Relaxed surfaces of Mn2FeTaO6 (R3)

Miller indices refer to the conventional cell with roughly a = 5.2 Å, c = 14.4 Å. A slab's termination, or an adsorbate's site, needn't be the most stable one. Unless it was free, the lattice is the bulk crystal's, which may come from another functional.

A (0001) slab (3 Fe, 6 Mn, 18 O and 3 Ta atoms, net moment 15 μB), relaxed in r2SCAN+U with the first 10 atoms held:
30
Lattice="5.2289 0 0 -2.6145 4.5284 0 0 0 28.4785" pbc="T T F"
Mn 0 3.019 12.231
O 1.559 0.079 13.108
O 4.381 1.31 13.108
O 1.904 3.139 13.108
Fe 2.614 1.509 13.925
Ta 0 0 14.476
O 3.525 0.18 15.365
O 1.008 1.385 15.365
O 3.31 2.963 15.365
Mn 0 3.019 16.248
Mn 0 0 7.908
O 1.9 0.069 8.352
O 4.219 1.611 8.352
O 1.724 2.849 8.352
Fe 0 3.019 9.245
Ta 2.614 1.509 9.573
O 0.926 1.671 10.578
O -1.63 2.891 10.578
O 0.704 4.495 10.578
Mn 0 0 11.459
Mn 2.614 1.509 16.97
O -0.728 1.609 17.917
O 1.585 3.093 17.917
O -0.857 4.355 17.917
Fe 0 0 18.834
Ta 0 3.019 19.226
O 0.697 1.485 20.156
O -1.677 3.183 20.156
O 0.98 4.389 20.156
Mn 2.614 1.509 20.547

A (10-17) slab (6 Fe, 12 Mn, 36 O and 6 Ta atoms, net moment 30 μB), relaxed in r2SCAN+U with the first 24 atoms held:
60
Lattice="5.2289 0 0 -2.6145 11.5974 0 0 0 26.8276" pbc="T T F"
O 1.767 0.704 11.403
Mn 0 10.383 11.498
Mn 2.614 8.693 11.572
O 3.525 6.79 11.68
O 4.173 1.826 11.911
Fe 2.614 4.986 12.443
O 0.695 8.38 12.4
O 1.904 3.164 12.516
Ta 0 6.588 12.564
O -1.606 9.818 13.05
O -0.848 4.83 13.27
Mn 2.614 1.222 13.438
Mn 0 2.912 13.365
O 0.911 10.915 13.547
O 1.559 5.952 13.778
O 0.695 0.909 14.266
Fe 0 9.111 14.31
O -0.711 7.29 14.383
Ta 2.614 10.714 14.43
O 3.622 2.346 14.917
O 1.767 8.956 15.137
Mn 2.614 7.037 15.232
Mn 0 5.347 15.305
O 0.911 3.444 15.413
O -1.476 8.83 7.597
O 0.986 9.963 7.905
Mn 2.677 0.054 8.294
O -1.868 11.569 8.698
Fe -0.06 8.143 8.777
Ta 2.665 9.748 8.759
O -0.58 6.319 8.895
O 3.56 1.51 9.33
O 1.771 8.038 9.531
Mn 0.008 4.576 9.734
Mn 2.798 6.294 9.717
O 0.909 2.756 9.854
O -1.039 9.18 10.141
Fe -0.022 0.839 10.453
O 3.292 4.273 10.462
O 1.882 10.599 10.628
Ta 2.592 2.45 10.695
O 1.028 5.681 11.212
O -1.071 10.075 15.65
Fe 0.015 1.673 16.124
O 3.328 5.049 16.169
O 1.945 11.39 16.327
Ta 2.619 3.205 16.399
O 0.965 6.609 16.674
O 1.78 1.441 16.951
Mn 0 11.193 16.997
Mn 2.483 9.429 17.106
O 3.47 7.692 17.388
O 4.238 2.648 17.486
O 0.538 9.32 17.961
O 1.873 4.106 18.084
Fe 2.637 5.919 18.079
Ta 0.122 7.439 18.11
Mn -0.039 4.026 18.53
O -0.865 5.791 18.86
O 1.483 6.921 19.275

A (10-14) slab (4 Fe, 8 Mn, 24 O and 4 Ta atoms, net moment 20 μB), relaxed in r2SCAN+U with the first 18 atoms held:
40
Lattice="5.2289 0 0 0 7.7013 0 0 0 25.9129" pbc="T T F"
O 4.518 7.211 10.941
O 0.911 3.23 11.009
Fe 0 1.295 11.312
Mn 0 5.103 11.365
Mn 2.614 6.761 11.704
Ta 2.614 2.82 11.817
O 1.767 0.944 12.077
O 3.31 4.599 12.093
O 4.173 1.909 12.841
O 1.008 5.836 13.072
O 1.904 3.06 13.752
O 3.525 6.78 13.82
Fe 2.614 4.845 14.123
Mn 2.614 0.952 14.176
Mn 0 2.61 14.515
Ta 0 6.37 14.628
O 0.695 0.448 14.904
O 4.381 4.494 14.888
O 1.138 6.402 7.628
O 3.669 0.035 8.114
O 1.857 3.495 8.211
Mn 2.526 1.603 8.532
Fe 2.382 5.26 8.57
Ta 5.159 6.989 8.913
Mn 0.032 3.255 9.012
O 4.264 5.128 9.11
O 0.711 1.08 9.339
O 1.506 5.964 10.147
O 3.631 2.347 10.26
O 1.547 5.433 15.677
O 3.646 1.769 15.801
O 4.595 6.572 16.648
O 0.921 2.608 16.838
Mn 5.161 4.407 16.901
Fe 0.121 0.706 17.035
Mn 2.672 6.172 17.24
Ta 2.814 2.17 17.406
O 1.868 0.31 17.638
O 3.237 4.039 17.689
O 4.167 1.361 18.412
